Relaxed surfaces of Y2BiO2 (Cmce)

Miller indices refer to the conventional cell with roughly a = 13.3 Å, b = 5.5 Å, c = 10.9 Å. A slab's termination, or an adsorbate's site, needn't be the most stable one. Unless it was free, the lattice is the bulk crystal's, which may come from another functional.

A (312) slab (16 Bi, 32 O and 32 Y atoms), relaxed in r2SCAN+rVV10:
80
Lattice="10.5942 0 0 -2.1394 12.9286 0 0 0 25.5746" pbc="T T F"
O 8.385 1.443 7.602
O -0.078 4.67 7.627
O 2.018 7.9 7.645
O 4.119 11.137 7.627
Y 10.135 2.604 8.291
Y 1.656 5.832 8.327
Y 3.751 9.075 8.323
Y 5.868 12.312 8.289
Bi 5.235 5.836 8.398
Y 6.669 2.582 8.475
Bi 3.126 2.718 8.466
Y 8.775 5.786 8.486
Y 0.28 9.017 8.49
Bi 7.207 8.97 8.462
Y 2.406 12.282 8.48
Bi -1.284 12.345 8.561
O 6.304 0.502 9.101
O 8.437 3.713 9.117
O -0.064 6.953 9.121
O 2.022 10.208 9.097
O 6.369 2.766 10.611
O 8.472 5.988 10.621
O -0.022 9.228 10.617
O 2.103 12.471 10.607
Y 2.479 0.705 11.332
Y 5.987 0.712 11.336
Bi 9.512 0.688 11.309
Y 4.59 3.932 11.321
Y 8.101 3.93 11.347
Y 6.687 7.143 11.325
Y -0.391 7.162 11.348
Y 1.721 10.406 11.334
Y 8.803 10.381 11.338
Bi 0.967 3.95 11.389
Bi 3.047 7.244 11.45
Bi 5.207 10.458 11.4
O 4.255 1.846 12.066
O 6.361 5.064 12.073
O 8.461 8.295 12.07
O -0.01 11.54 12.063
O 2.133 0.925 13.505
O 4.233 4.156 13.502
O 6.339 7.374 13.508
O 8.465 10.609 13.511
Bi 7.548 1.976 14.125
Y 0.391 2.058 14.226
Y 3.907 2.077 14.249
Y 2.493 5.29 14.228
Bi 9.627 5.27 14.186
Y 4.607 8.508 14.238
Y 8.115 8.515 14.243
Bi 3.248 11.691 14.175
Y 6.734 11.743 14.241
Y -0.348 11.768 14.237
Y 6.004 5.288 14.253
Bi 1.082 8.532 14.265
O 2.122 3.232 14.953
O 4.226 6.454 14.964
O 6.352 9.677 14.968
O -2.117 12.92 14.958
O 0.064 2.268 16.454
O 2.157 5.507 16.458
O 4.291 8.719 16.474
O 6.433 11.941 16.477
Bi -0.855 9.804 17.014
Bi 3.387 0.25 17.112
Y 10.314 0.204 17.084
Y 1.819 3.434 17.088
Bi 7.468 6.502 17.109
Y 3.925 6.638 17.1
Y 6.049 9.867 17.094
Bi 5.359 3.384 17.176
Y 8.938 3.388 17.248
Y 6.843 0.145 17.251
Y 0.46 6.616 17.283
Y 2.587 9.836 17.285
O 8.576 1.32 17.93
O 0.078 4.55 17.948
O 4.335 11.012 17.948
O 2.209 7.777 17.972

A (312) slab (16 Bi, 32 O and 32 Y atoms), relaxed in r2SCAN+rVV10:
80
Lattice="10.5942 0 0 -2.1394 12.9286 0 0 0 25.5746" pbc="T T F"
O 8.405 1.426 7.63
O -0.075 4.656 7.632
O 2.038 7.887 7.632
O 4.152 11.121 7.631
Y 10.144 2.595 8.313
Y 1.663 5.826 8.315
Y 3.775 9.059 8.313
Y 5.889 12.293 8.313
Bi 3.078 2.601 8.442
Bi 5.199 5.835 8.44
Bi 7.305 9.062 8.445
Bi -1.178 12.289 8.439
Y 6.676 2.558 8.48
Y 8.79 5.787 8.484
Y 0.309 9.018 8.482
Y 2.421 12.252 8.478
O 6.314 0.485 9.109
O 8.431 3.714 9.114
O -0.049 6.946 9.116
O 2.062 10.18 9.111
O 6.36 2.763 10.611
O 8.477 5.992 10.616
O -0.006 9.225 10.614
O 2.104 12.46 10.609
Y 2.47 0.691 11.325
Y 5.98 0.703 11.338
Y 4.587 3.924 11.327
Y 8.098 3.931 11.344
Y -0.381 7.164 11.345
Y 6.703 7.151 11.332
Y 1.729 10.4 11.339
Y 8.814 10.384 11.329
Bi 9.457 0.725 11.385
Bi 0.983 3.967 11.386
Bi 3.105 7.211 11.388
Bi 5.207 10.434 11.392
O 4.242 1.839 12.065
O 6.361 5.067 12.07
O 8.475 8.3 12.07
O -0.01 11.536 12.066
O 2.119 0.92 13.504
O 4.234 4.153 13.505
O 6.352 7.381 13.51
O 8.464 10.613 13.509
Bi 7.489 2.009 14.186
Y 0.381 2.056 14.23
Y 3.891 2.069 14.243
Y 2.496 5.29 14.231
Y 6.007 5.296 14.248
Bi 9.611 5.253 14.189
Bi 1.138 8.495 14.189
Y 4.614 8.517 14.236
Y 8.124 8.529 14.25
Bi 3.247 11.714 14.182
Y 6.726 11.749 14.235
Y -0.36 11.765 14.245
O 2.118 3.228 14.959
O 4.235 6.457 14.963
O 6.35 9.689 14.965
O -2.134 12.924 14.961
O 0.049 2.274 16.459
O 2.163 5.506 16.461
O 4.281 8.735 16.466
O 6.393 11.968 16.464
Bi 3.289 0.158 17.13
Y 10.285 0.202 17.093
Y 1.804 3.433 17.09
Bi 5.395 3.385 17.134
Bi 7.516 6.619 17.133
Y 3.918 6.662 17.095
Bi -0.961 9.86 17.135
Y 6.034 9.896 17.096
Y 6.819 0.161 17.261
Y 8.931 3.394 17.259
Y 0.451 6.625 17.262
Y 2.566 9.855 17.261
O 8.556 1.333 17.943
O 0.075 4.564 17.943
O 2.189 7.794 17.944
O 4.303 11.028 17.943

A (100) slab (8 Bi, 16 O and 16 Y atoms), relaxed in r2SCAN+rVV10:
40
Lattice="5.4642 0 0 0 10.918 0 0 0 28.7251" pbc="T T F"
Bi 4.113 4.545 7.69
Bi 1.352 6.373 7.69
Y 4.101 1.568 9.972
Y 1.363 9.35 9.972
Y 1.366 4.257 10.147
Y 4.098 6.661 10.147
O 0 0 10.757
O 2.732 0 10.751
O 0.014 2.733 11.098
O 2.72 2.733 11.094
O 2.744 8.185 11.094
O 5.45 8.185 11.098
O 0 5.459 11.343
O 2.732 5.459 11.344
Y 1.368 1.286 12.087
Y 4.096 9.632 12.087
Y 4.099 4.046 12.372
Y 1.365 6.872 12.372
Bi 4.101 1.328 14.262
Bi 1.363 9.59 14.262
Bi 1.369 4.131 14.463
Bi 4.095 6.787 14.463
Y 1.367 1.413 16.353
Y 4.097 9.505 16.353
Y 4.1 4.173 16.638
Y 1.364 6.745 16.638
O 0 0 17.381
O 2.732 0 17.382
O 2.746 2.726 17.627
O 5.452 2.726 17.631
O 0.012 8.192 17.631
O 2.718 8.192 17.627
O 0 5.459 17.974
O 2.732 5.459 17.968
Y 4.098 1.202 18.578
Y 1.366 9.716 18.578
Y 1.369 3.891 18.753
Y 4.095 7.027 18.753
Bi 1.38 0.914 21.035
Bi 4.084 10.004 21.035

A (100) slab (8 Bi, 16 O and 16 Y atoms), relaxed in r2SCAN+rVV10:
40
Lattice="5.4642 0 0 0 10.918 0 0 0 28.7251" pbc="T T F"
Bi 4.392 4.316 7.684
Bi 1.072 6.602 7.684
Y 4.145 1.587 9.915
Y 1.32 9.331 9.915
Y 1.362 4.24 10.063
Y 4.102 6.678 10.063
O 0 0 10.745
O 2.732 0 10.686
O 2.732 2.734 11.045
O 2.732 8.184 11.045
O 0.03 2.732 11.107
O 5.435 8.186 11.107
O 0 5.459 11.285
O 2.732 5.459 11.273
Y 1.392 1.277 12.025
Y 4.073 9.641 12.025
Y 4.097 4.059 12.296
Y 1.367 6.859 12.296
Bi 4.099 1.332 14.271
Bi 1.365 9.586 14.271
Bi 1.367 4.127 14.454
Bi 4.097 6.791 14.454
Y 1.365 1.4 16.43
Y 4.099 9.518 16.43
Y 4.124 4.182 16.7
Y 1.34 6.736 16.7
O 2.732 0 17.44
O 0 0 17.452
O 2.762 2.727 17.618
O 2.702 8.191 17.618
O 0 2.725 17.68
O 0 8.193 17.68
O 0 5.459 18.039
O 2.732 5.459 17.98
Y 4.094 1.219 18.662
Y 1.37 9.699 18.662
Y 1.413 3.872 18.81
Y 4.052 7.046 18.81
Bi 1.66 1.143 21.041
Bi 3.804 9.775 21.041

A (311) slab (16 Bi, 32 O and 32 Y atoms), relaxed in r2SCAN+rVV10:
80
Lattice="10.5942 0 0 4.2274 11.4538 0 0 0 28.4538" pbc="T T F"
O 8.457 0.561 7.719
Y 6.838 1.982 8.118
Bi 2.779 2.229 8.231
O 8.587 3.16 8.438
O 10.434 9.154 8.393
Y 10.139 1.708 8.452
Bi 5.137 10.146 8.881
Y 12.199 10.285 8.92
Y 8.714 10.459 9.002
O 8.412 6.155 9.149
O 6.278 0.259 9.306
Y 10.119 7.36 9.584
Bi 3.212 7.451 9.603
Y 6.67 7.366 9.775
O 6.323 2.924 9.995
O 8.422 8.656 10.15
Y 8.15 4.299 10.26
Bi 11.696 4.295 10.417
Y 4.535 4.174 10.54
O 6.313 5.491 10.835
O 8.449 11.221 11.014
Y 5.967 1.118 11.348
Y 2.437 1.047 11.373
Bi 9.325 1.02 11.508
O 4.226 2.366 11.767
O 6.365 8.069 11.824
Y 4.568 9.362 12.185
Y 8.069 9.405 12.235
Bi 11.453 9.281 12.269
O 4.243 4.951 12.57
O 6.307 10.677 12.622
Bi 9.687 6.351 12.813
Y 5.982 6.235 12.955
Y 2.488 6.26 12.99
O 2.107 1.827 13.416
O 4.233 7.546 13.417
Bi 7.488 3.231 13.717
Y 3.865 3.134 13.811
Y 10.968 3.137 13.798
O 2.137 4.438 14.216
O 4.179 10.155 14.238
Y 8.817 0.006 14.643
Y 1.714 0.003 14.656
Bi 9.421 11.362 14.737
O 10.575 1.312 15.038
O 12.676 7.048 15.037
Y 3.827 8.333 15.464
Y 10.928 8.358 15.499
Bi 7.223 8.243 15.641
O 10.603 3.916 15.832
O 12.666 9.643 15.884
Y 8.84 5.188 16.219
Bi 5.456 5.312 16.185
Y 12.341 5.231 16.269
O 10.544 6.524 16.63
O 8.456 0.773 16.687
Bi 3.357 2.119 16.946
Y 6.716 2.022 17.106
Y 10.245 2.092 17.081
O 8.461 3.373 17.44
O 10.597 9.103 17.619
Y 12.375 10.419 17.914
Bi 5.213 10.298 18.037
Y 8.759 10.294 18.194
O 8.488 5.937 18.304
O 6.36 0.215 18.459
Y 10.24 7.228 18.679
Bi 3.104 7.142 18.851
Y 6.791 7.234 18.87
O 6.404 2.881 19.148
O 8.498 8.438 19.305
Y 8.195 4.134 19.452
Y 4.711 4.309 19.534
Bi 11.772 4.447 19.573
Y 2.544 1.432 20.002
O 8.322 11.433 20.016
O 6.475 5.439 20.061
Bi 9.903 0.91 20.223
Y 5.844 1.157 20.336
O 4.225 2.579 20.735

A (112) slab (12 Bi, 24 O and 24 Y atoms), relaxed in r2SCAN+rVV10:
60
Lattice="7.2472 0 0 -3.1274 14.8882 0 0 0 26.2182" pbc="T T F"
Bi 2.357 3.505 8.242
Bi -1.859 14.398 8.301
O 5.14 0.606 8.418
O 6.135 4.368 8.419
O 0.02 8.025 8.418
O 1.143 11.674 8.431
Y 6.586 2.231 8.69
Y 0.374 5.874 8.796
Y 2.44 13.413 8.755
Y 1.443 9.595 8.887
Y 3.655 1.023 9.96
Y 4.666 4.699 10.008
Y -0.417 12.18 10.022
Y -1.482 8.419 10.093
O 5.228 2.582 10.342
O -0.017 10.023 10.338
O -1.05 6.313 10.354
O 1.06 13.743 10.363
Bi 2.716 7.525 11.038
Bi 3.645 10.96 11.17
Bi 1.508 3.633 11.261
Bi -2.68 14.526 11.283
O 4.134 0.867 12.172
O 5.146 4.597 12.193
O -0.969 8.288 12.21
O 0.046 11.999 12.199
Y 5.648 2.459 12.502
Y -0.54 6.128 12.53
Y 0.558 9.874 12.546
Y 1.53 13.619 12.524
Y 2.59 1.269 13.694
Y 3.562 5.014 13.672
Y 4.659 8.76 13.688
Y -1.528 12.429 13.716
O 4.074 2.889 14.02
O 5.089 6.6 14.008
O -1.026 10.291 14.025
O -0.014 14.022 14.046
Bi 6.8 0.363 14.935
Bi 0.475 3.928 15.048
Bi 2.612 11.255 14.957
Bi 1.404 7.363 15.18
O 3.06 1.145 15.855
O 4.137 4.865 15.88
O 5.169 8.575 15.864
O -1.109 12.306 15.876
Y 5.602 6.47 16.125
Y 4.537 2.709 16.196
Y -0.546 10.189 16.21
Y 0.465 13.865 16.258
Y 2.677 5.294 17.331
Y 3.746 9.015 17.422
Y 1.68 1.475 17.463
Y -2.466 12.657 17.528
O 2.976 3.214 17.787
O 4.099 6.863 17.8
O -2.015 10.52 17.8
O -1.02 14.282 17.8
Bi 5.979 0.49 17.917
Bi 1.763 11.384 17.977
